Relaxed point defects in GeSe2 (P21/c)

Each is one defect in a periodic cell, named by the atoms that it adds and removes. Nearby atoms may have rearranged, and its site needn't be the most stable one. Unless it was free, the lattice is the bulk crystal's, which may come from another functional.

Ga in place of one Ge atom (GaGe31Se64, charge +1), loosely relaxed in r2SCAN+rVV10:
96
Lattice="6.8346 0 11.8585 7.235 0 -11.8267 0 16.9374 0" pbc="T T T"
Se 7.813 11.146 -10.612
Se 8.225 3.905 -9.897
Ge 6.106 0.016 -9.66
Ge 5.978 11.033 -9.119
Ge 8.211 8.465 -8.188
Se 5.883 8.882 -8.098
Se 7.065 3.294 -7.91
Se 6.08 12.685 -7.44
Se 5.367 16.461 -7.441
Se 9.468 10.2 -7.155
Se 8.665 6.49 -6.932
Se 5.429 10.453 -4.712
Se 11.138 14.041 -4.666
Se 4.103 14.078 -4.726
Se 7.674 14.183 -4.71
Se 9.018 0.53 -4.485
Se 4.669 6.646 -4.512
Se 8.136 4.238 -4.412
Se 8.238 8.073 -3.73
Se 11.797 2.992 -3.505
Ge 5.896 8.454 -3.533
Se 4.795 2.977 -3.38
Ge 2.451 2.618 -3.288
Ge 9.46 2.566 -3.344
Ge 2.34 13.725 -3.179
Ge 5.863 14.409 -3.206
Ge 9.358 13.697 -3.132
Ge 8.229 5.912 -2.755
Ge 11.794 5.225 -2.72
Ge 4.736 5.219 -2.631
Ge 4.645 11.075 -2.557
Ge 11.691 11.055 -2.545
Se 2.308 11.487 -2.41
Se 9.353 11.455 -2.376
Ge 8.164 16.918 -2.328
Se 5.818 16.564 -2.212
Se 12.992 12.749 -1.486
Se 5.917 12.791 -1.499
Se 12.119 9.036 -1.358
Se 5.122 9.07 -1.367
Se 2.322 15.132 -1.282
Se 9.325 15.128 -1.255
Se 8.648 1.999 -1.186
Se 9.985 5.58 -1.232
Se 6.482 5.757 -1.154
Se 1.61 2.02 -1.149
Se 2.972 5.567 -1.059
Se 11.743 1.777 1.082
Se 12.314 14.935 1.122
Se 4.016 11.342 1.24
Se 7.601 11.289 1.205
Se 11.051 11.386 1.226
Se 5.297 15.005 1.24
Se 8.804 7.971 1.361
Se 4.635 1.944 1.531
Se 8.048 4.145 1.546
Se 1.837 7.781 1.508
Se 1.227 16.855 1.811
Se 11.625 5.579 2.086
Se 8.134 0.436 2.204
Ge 9.308 5.949 2.481
Ge 5.821 16.926 2.496
Ga 2.299 1.818 2.605
Se 4.664 5.508 2.605
Ge 5.808 11.022 2.724
Ge 11.767 3.353 2.839
Ge 2.319 5.866 2.812
Ge 2.257 11.64 2.801
Ge 9.299 11.772 2.777
Ge 8.3 2.563 3.267
Ge 11.652 14.402 3.332
Ge 4.555 14.306 3.403
Ge 4.801 3.341 3.542
Ge 8.103 8.533 3.571
Se 2.235 13.859 3.622
Se 9.313 14.003 3.586
Se 5.762 8.883 3.748
Se 5.914 12.648 4.421
Se 10.231 2.907 4.596
Se 9.297 10.307 4.627
Se 5.023 16.304 4.635
Se 8.67 6.52 4.693
Se 2.929 2.654 4.767
Se 6.586 2.694 4.91
Se 5.285 10.446 7.139
Se 7.473 14.237 7.129
Se 4.629 6.663 7.242
Se 8.825 0.603 7.407
Se 8.099 4.376 7.49
Se 8.12 8.101 8.273
Ge 5.767 8.461 8.334
Ge 5.674 14.397 8.662
Ge 8.065 5.942 9.249
Se 5.624 16.561 9.649
Ge 7.97 16.935 9.556
Se 6.235 5.669 10.718

Ga in place of one Ge atom (GaGe31Se64, atomic moments summing to 0.6 μB), relaxed in r2SCAN+rVV10:
96
Lattice="6.8346 0 11.8585 7.235 0 -11.8267 0 16.9374 0" pbc="T T T"
Se 7.792 11.173 -10.697
Se 8.418 0.379 -9.605
Ge 6.072 0.008 -9.474
Ge 6.018 10.978 -9.186
Ge 8.37 2.533 -8.596
Ge 8.295 8.485 -8.225
Se 5.943 8.854 -8.108
Se 6.05 12.603 -7.472
Se 5.242 16.347 -7.322
Se 9.408 10.294 -7.173
Se 6.564 2.734 -7.077
Se 8.786 6.475 -7.066
Se 7.703 14.188 -4.763
Se 5.508 10.474 -4.712
Se 4.122 14.049 -4.748
Se 11.171 14.048 -4.711
Se 4.792 6.691 -4.598
Se 9.052 0.588 -4.511
Se 8.204 4.312 -4.36
Se 8.326 8.094 -3.672
Se 4.79 3.015 -3.49
Se 11.828 2.998 -3.476
Ge 5.983 8.474 -3.535
Ge 2.452 2.605 -3.319
Ge 9.488 2.597 -3.316
Ge 2.365 13.7 -3.192
Ge 9.388 13.705 -3.182
Ge 5.895 14.411 -3.248
Ge 11.812 5.239 -2.711
Ge 4.772 5.256 -2.725
Ge 8.269 5.946 -2.665
Ge 4.69 11.076 -2.56
Ge 11.709 11.059 -2.576
Se 2.347 11.467 -2.411
Se 9.371 11.47 -2.405
Ge 8.193 16.933 -2.368
Se 5.847 16.573 -2.268
Se 5.945 12.818 -1.519
Se 13.005 12.762 -1.519
Se 12.152 9.041 -1.402
Se 5.158 9.066 -1.379
Se 2.35 15.135 -1.319
Se 9.364 15.138 -1.309
Se 1.646 1.986 -1.169
Se 8.675 1.979 -1.17
Se 3.006 5.62 -1.182
Se 10.045 5.594 -1.168
Se 6.462 5.742 -1.149
Se 7.605 11.211 1.185
Se 4.021 11.344 1.173
Se 11.047 11.325 1.21
Se 5.315 14.964 1.228
Se 12.435 14.952 1.196
Se 4.693 1.798 1.334
Se 11.725 1.803 1.335
Se 1.891 7.908 1.439
Se 8.921 7.89 1.438
Se 1.066 4.17 1.54
Se 8.112 4.154 1.554
Se 8.212 0.371 2.256
Ge 5.865 0.007 2.402
Se 4.686 5.481 2.428
Se 11.718 5.478 2.454
Ge 2.345 5.885 2.6
Ge 9.375 5.875 2.618
Ge 5.766 11.006 2.665
Ga 2.243 11.739 2.729
Ge 9.292 11.692 2.756
Ge 4.675 3.241 3.198
Ge 11.708 3.234 3.213
Ge 8.17 2.526 3.254
Ge 11.624 14.335 3.347
Ge 4.54 14.373 3.401
Se 9.285 13.936 3.514
Ge 8.076 8.479 3.591
Se 5.733 8.858 3.699
Se 2.237 13.954 3.654
Se 5.846 12.625 4.387
Se 9.261 10.272 4.641
Se 5.072 16.376 4.574
Se 2.905 2.879 4.736
Se 6.367 2.759 4.771
Se 9.943 2.874 4.756
Se 8.558 6.482 4.767
Se 5.251 10.444 7.085
Se 7.507 14.2 7.097
Se 4.591 6.651 7.226
Se 8.839 0.595 7.349
Se 8.004 4.315 7.484
Se 8.105 8.102 8.154
Ge 5.756 8.456 8.273
Ge 5.707 14.408 8.621
Ge 8.07 5.956 9.171
Ge 8.004 16.933 9.5
Se 5.657 16.56 9.624
Se 6.263 5.748 10.688

Ga in place of one Ge atom (GaGe31Se64, charge -1), relaxed in r2SCAN+rVV10:
96
Lattice="6.8346 0 11.8585 7.235 0 -11.8267 0 16.9374 0" pbc="T T T"
Se 7.801 11.153 -10.687
Se 8.417 0.376 -9.589
Ge 6.072 -0.001 -9.471
Ge 6.028 10.972 -9.192
Ge 8.373 2.533 -8.601
Ge 8.294 8.512 -8.207
Se 5.929 8.837 -8.149
Se 6.077 12.607 -7.475
Se 5.232 16.336 -7.326
Se 9.448 10.253 -7.151
Se 6.567 2.739 -7.081
Se 8.733 6.457 -7.085
Se 7.712 14.198 -4.772
Se 5.503 10.476 -4.712
Se 4.127 14.041 -4.749
Se 11.173 14.06 -4.72
Se 4.79 6.688 -4.599
Se 9.055 0.592 -4.511
Se 8.208 4.316 -4.362
Se 8.319 8.094 -3.673
Se 4.787 3.015 -3.487
Se 11.826 3.005 -3.471
Ge 5.974 8.479 -3.536
Ge 2.449 2.6 -3.319
Ge 9.486 2.601 -3.315
Ge 5.906 14.405 -3.256
Ge 2.369 13.706 -3.189
Ge 9.394 13.709 -3.192
Ge 4.769 5.258 -2.725
Ge 11.806 5.25 -2.718
Ge 8.266 5.95 -2.665
Ge 4.695 11.085 -2.558
Ge 11.721 11.073 -2.574
Se 2.351 11.473 -2.411
Se 9.38 11.477 -2.41
Ge 8.192 16.931 -2.37
Se 5.847 16.573 -2.283
Se 5.948 12.825 -1.516
Se 13.015 12.771 -1.509
Se 12.14 9.047 -1.402
Se 5.149 9.07 -1.38
Se 2.369 15.142 -1.313
Se 9.364 15.141 -1.313
Se 1.642 1.98 -1.171
Se 8.668 1.98 -1.171
Se 3.007 5.62 -1.181
Se 10.043 5.597 -1.168
Se 6.46 5.735 -1.148
Se 7.608 11.183 1.192
Se 11.049 11.347 1.212
Se 4.023 11.35 1.184
Se 5.34 14.965 1.219
Se 12.422 14.953 1.195
Se 4.697 1.803 1.34
Se 11.721 1.796 1.339
Se 1.877 7.915 1.442
Se 8.911 7.89 1.439
Se 1.082 4.157 1.528
Se 8.128 4.149 1.558
Se 8.208 0.372 2.268
Se 4.672 5.488 2.444
Ge 5.857 16.933 2.407
Se 11.722 5.48 2.469
Ge 2.324 5.898 2.598
Ge 9.377 5.882 2.62
Ge 5.758 11.022 2.671
Ga 2.236 11.703 2.77
Ge 9.291 11.683 2.756
Ge 4.671 3.248 3.201
Ge 11.709 3.232 3.209
Ge 8.168 2.525 3.261
Ge 11.628 14.311 3.348
Ge 4.512 14.345 3.379
Se 9.285 13.926 3.528
Ge 8.061 8.489 3.592
Se 2.22 13.959 3.586
Se 5.727 8.868 3.717
Se 5.894 12.658 4.366
Se 9.274 10.26 4.642
Se 5.048 16.359 4.561
Se 2.905 2.872 4.739
Se 6.367 2.774 4.775
Se 9.948 2.867 4.757
Se 8.549 6.482 4.764
Se 5.294 10.47 7.098
Se 7.512 14.207 7.103
Se 4.581 6.668 7.223
Se 8.84 0.591 7.347
Se 8.008 4.316 7.485
Se 8.101 8.099 8.164
Ge 5.752 8.471 8.275
Ge 5.703 14.398 8.621
Ge 8.066 5.955 9.176
Ge 8.006 16.922 9.499
Se 5.661 16.558 9.62
Se 6.256 5.743 10.687

One Se vacancy (Ge32Se63), relaxed in r2SCAN+rVV10:
95
Lattice="6.8346 0 11.8585 0.4003 0 -23.6852 13.6693 16.9374 23.717" pbc="T T T"
Se 1.581 0.512 -21.392
Se 2.161 0.622 -16.367
Se 4.972 2.973 -15.261
Ge 2.622 2.622 -15.167
Ge 4.981 5.208 -14.489
Ge 1.321 0.006 -14.226
Se 4.884 1.857 -10.487
Ge 6.079 0.072 -9.45
Se 1.236 0.273 -9.542
Se 4.828 5.478 -9.309
Ge 4.838 3.232 -8.577
Ge 8.696 8.915 -8.6
Ge 8.355 2.661 -8.506
Se 3.064 2.805 -7.064
Se 9.3 7.123 -7.138
Se 6.533 2.758 -7.004
Se 2.004 0.596 -4.488
Se 8.252 4.395 -4.36
Se 4.791 2.995 -3.49
Se 8.34 8.126 -3.529
Ge 2.453 2.602 -3.297
Ge 4.793 5.227 -2.711
Ge 8.285 5.952 -2.598
Ge 11.67 11.053 -2.614
Se 12.957 12.768 -1.567
Se 12.108 9.055 -1.401
Se 8.612 1.996 -1.177
Se 10.04 5.548 -1.094
Se 6.46 5.72 -1.116
Se 11.06 11.285 1.102
Se 12.489 15.032 1.177
Se 4.586 1.733 1.416
Se 8.889 7.798 1.438
Se 8.089 4.059 1.608
Se 4.82 5.409 2.37
Ge 12.901 11.101 2.533
Ge 9.318 5.807 2.663
Ge 4.666 3.214 3.248
Ge 8.12 2.43 3.308
Ge 8.089 8.44 3.582
Se 13.186 9.022 3.623
Se 12.791 12.604 4.338
Se 9.305 10.239 4.566
Se 6.322 2.649 4.826
Se 2.895 3.031 4.811
Se 8.512 6.461 4.799
Se 12.354 10.432 7.117
Se 17.98 14.018 7.128
Se 14.501 14.219 7.104
Se 11.678 6.657 7.276
Se 7.989 4.299 7.513
Se 8.095 8.079 8.23
Ge 12.823 8.458 8.338
Ge 12.694 14.409 8.613
Ge 16.198 13.722 8.665
Ge 8.062 5.92 9.215
Ge 11.49 11.06 9.239
Se 16.171 11.483 9.426
Se 12.742 12.779 10.309
Se 11.909 9.059 10.45
Se 16.193 15.161 10.53
Se 8.474 1.983 10.707
Se 9.847 5.512 10.686
Se 6.274 5.722 10.75
Se 8.963 7.909 13.019
Se 14.463 11.122 12.975
Se 10.901 11.311 13.047
Se 7.875 4.419 13.601
Ge 9.382 6.069 14.466
Ge 12.693 10.957 14.525
Ge 16.161 11.656 14.529
Ge 18.446 14.375 15.144
Se 16.113 13.916 15.239
Se 12.579 8.815 15.523
Se 12.883 12.579 16.219
Se 18.853 16.363 16.377
Se 12.068 10.395 18.932
Se 14.311 14.247 18.927
Se 17.776 14.057 18.951
Se 11.443 6.597 19.154
Ge 12.578 8.434 20.161
Ge 12.508 14.42 20.446
Ge 16.001 13.716 20.482
Se 15.985 11.468 21.219
Ge 14.816 16.936 21.367
Se 19.486 16.546 21.492
Se 15.98 15.115 22.382
Se 14.272 11.478 24.712
Se 18.831 14.874 24.987
Ge 19.381 16.847 26.183
Ge 15.917 11.307 26.416
Ge 18.189 14.156 27.164
Se 15.952 13.413 27.569
Se 18.538 16.216 28.321
Se 19.304 16.564 33.314
